Relaxed surfaces of LaRhIn2 (Cmcm)

Miller indices refer to the conventional cell with roughly a = 4.5 Å, b = 10.3 Å, c = 8.0 Å. A slab's termination, or an adsorbate's site, needn't be the most stable one. Unless it was free, the lattice is the bulk crystal's, which may come from another functional.

A (112) slab (16 In, 8 La and 8 Rh atoms), relaxed in r2SCAN:
32
Lattice="5.5704 0 0 -1.8092 11.557 0 0 0 25.7413" pbc="T T F"
In 2.934 1.445 7.762
La -0.421 4.227 8.218
In -0.431 7.806 8.221
Rh 0.09 10.501 8.336
In 2.446 6.295 8.541
La 2.435 9.818 8.538
Rh 1.797 3.621 9.074
In 0.359 1.088 9.316
Rh 3.656 7.557 10.824
In -0.515 9.976 10.875
In 3.261 4.79 11.176
La 3.11 1.327 11.295
In 0.44 3.301 11.519
La 0.548 6.744 11.467
Rh -0.061 0.561 12.132
In 2.306 9.631 12.194
In 3.265 6.958 13.548
Rh 1.871 4.471 13.609
In 1.37 1.731 14.222
La -0.548 9.845 14.274
La 4.27 3.706 14.446
In 4.119 0.242 14.565
In 0.515 6.613 14.867
Rh 1.915 9.032 14.917
In 1.45 3.944 16.425
Rh 0.012 1.411 16.667
La 3.136 6.771 17.203
In 3.124 10.294 17.2
Rh -0.09 6.088 17.406
La 2.23 0.805 17.524
In 0.431 8.783 17.52
In 4.445 3.587 17.979

A (021) slab (12 In, 6 La and 6 Rh atoms), relaxed in r2SCAN:
24
Lattice="4.5772 0 0 2.2886 9.4709 0 0 0 27.3839" pbc="T T F"
La 4.577 0.143 8.019
In 4.577 6.875 8.158
In 2.289 2.63 8.534
Rh 2.289 5.49 8.857
In 4.577 4.235 9.813
Rh 4.577 1.442 10.111
In 4.577 9.293 10.553
La 2.289 6.769 10.969
La 2.289 2.835 12.036
In 4.577 0.246 12.669
In 4.577 5.286 13.027
Rh 4.577 8.112 13.123
Rh 2.289 4.203 14.261
In 2.289 7.029 14.356
In 4.577 2.598 14.715
La 2.289 0.009 15.348
La 4.577 5.546 16.415
In 2.289 3.022 16.831
Rh 4.577 1.402 17.272
In 2.289 8.08 17.571
Rh 4.577 6.825 18.527
In 2.289 0.214 18.849
In 2.289 5.439 19.226
La 4.577 2.701 19.365

A (010) slab (12 In, 6 La and 6 Rh atoms), relaxed in r2SCAN:
24
Lattice="4.5772 0 0 0 7.9941 0 0 0 29.6585" pbc="T T F"
La 0 5.996 8.071
In 2.289 0.442 8.607
In 2.289 3.555 8.607
Rh 0 1.999 9.422
Rh 2.289 5.996 10.264
In 0 4.379 10.809
In 0 7.612 10.809
La 2.289 1.999 11.643
La 2.289 5.996 12.903
In 0 0.378 13.825
In 0 3.619 13.825
Rh 2.289 1.999 14.265
Rh 0 5.996 15.394
In 2.289 4.375 15.834
In 2.289 7.616 15.834
La 0 1.999 16.756
La 0 5.996 18.016
In 2.289 0.382 18.85
In 2.289 3.615 18.85
Rh 0 1.999 19.394
Rh 2.289 5.996 20.237
In 0 4.439 21.051
In 0 7.552 21.051
La 2.289 1.999 21.587

A (130) slab (16 In, 8 La and 8 Rh atoms), relaxed in r2SCAN:
32
Lattice="7.9941 0 0 0 8.5399 0 0 0 25.9708" pbc="T T F"
Rh 5.996 7.302 8.445
La 5.996 4.161 8.548
In 4.291 0.952 8.631
In 7.7 0.952 8.631
In 0.539 6.474 8.872
In 3.458 6.474 8.872
La 1.999 3.26 9.488
Rh 1.999 0.077 10.072
Rh 5.996 2.581 10.53
La 5.996 7.655 11.008
In 4.333 4.641 11.505
In 7.658 4.641 11.505
In 0.369 1.557 11.76
In 3.629 1.557 11.76
La 1.999 7.044 12.131
Rh 1.999 3.683 12.719
Rh 5.996 6.177 13.252
La 5.996 2.816 13.839
In 4.366 8.302 14.211
In 7.626 8.302 14.211
In 0.336 5.219 14.466
In 3.661 5.219 14.466
La 1.999 2.204 14.963
Rh 1.999 7.279 15.44
Rh 5.996 1.242 15.899
La 5.996 6.6 16.483
In 4.536 3.385 17.099
In 7.455 3.385 17.099
In 0.294 0.368 17.34
In 3.703 0.368 17.34
La 1.999 5.698 17.423
Rh 1.999 2.557 17.526
